Computed properties of CaPd5AlGa (Cmmm)

This crystal was derived from CaPd5Al2 (I4/mmm; itself a constructed crystal) by replacing 50% of the Al by Ga in an ordered pattern, then rearranging the Ga and Al atoms into a pattern of space group Cmmm.

How was it computed?
VASP relaxed the cell in r2SCAN, with PBE PAW potentials (Al, Ca_sv, Ga_d, Pd), a 450 eV cutoff, Gaussian smearing of 0.1 eV. A copy was also relaxed with PBEsol (VASP) and the machine-learned potential PET-OMAD-S.

Computing times, on virtual CPUs of a shared Intel Xeon server
Method | k-points | One run
r2SCAN (VASP) | 5×5×5 | not given
r2SCAN (GPAW) | 5×5×5 | 37 min on 8 CPUs
PBEsol (VASP) | 5×5×5 | not given
OFR2 (VASP) | 5×5×5 | not given
MS2 (VASP) | 5×5×5 | not given
PET-OMAD-S | n/a | under 1 s on 1 CPU
One run is the wall time to compute the 16-atom cell from scratch, at fixed geometry with those k-points, plus any analysis of its bands, orbitals and charges, which differs between methods.

The density of states is a broadened average over interpolated bands, and can be 20% or more from the value at the Fermi level itself. The k-mesh alone can make changes of about 3% in the density of states, so its trend here is hardly resolved.

Where are the atoms?
{"space_group": "Cmmm (No. 65)", "abc_angstrom": [5.853, 14.792, 5.851], "angles": [90, 90, 90], "sites": [["Ga", "4i", 0, 0.2525, 0], ["Al", "4j", 0, 0.2478, 0.5], ["Ca", "2a", 0, 0, 0], ["Ca", "2c", 0, 0.5, 0.5], ["Pd", "2b", 0, 0.5, 0], ["Pd", "2d", 0, 0, 0.5], ["Pd", "16r", 0.2503, 0.1457, 0.2518]]}

What is known of its stability?
At 0 K, PET-OMAD-S finds no imaginary vibration in a supercell of 64 atoms.

What does the calculation predict?
Property | Method and value
Formation energy (eV/atom) | r2SCAN gives −0.749, PBEsol gives −0.731, PET-OMAD-S gives −0.744
Volume per atom (Å³) | r2SCAN gives 15.83, PBEsol gives 15.46, PET-OMAD-S gives 15.42
Bulk modulus (GPa) | PET-OMAD-S gives 125
Density of states within 0.4 eV of E_F (states/eV per atom) | r2SCAN gives 0.32, PBEsol gives 0.34

It has no band gap in r2SCAN.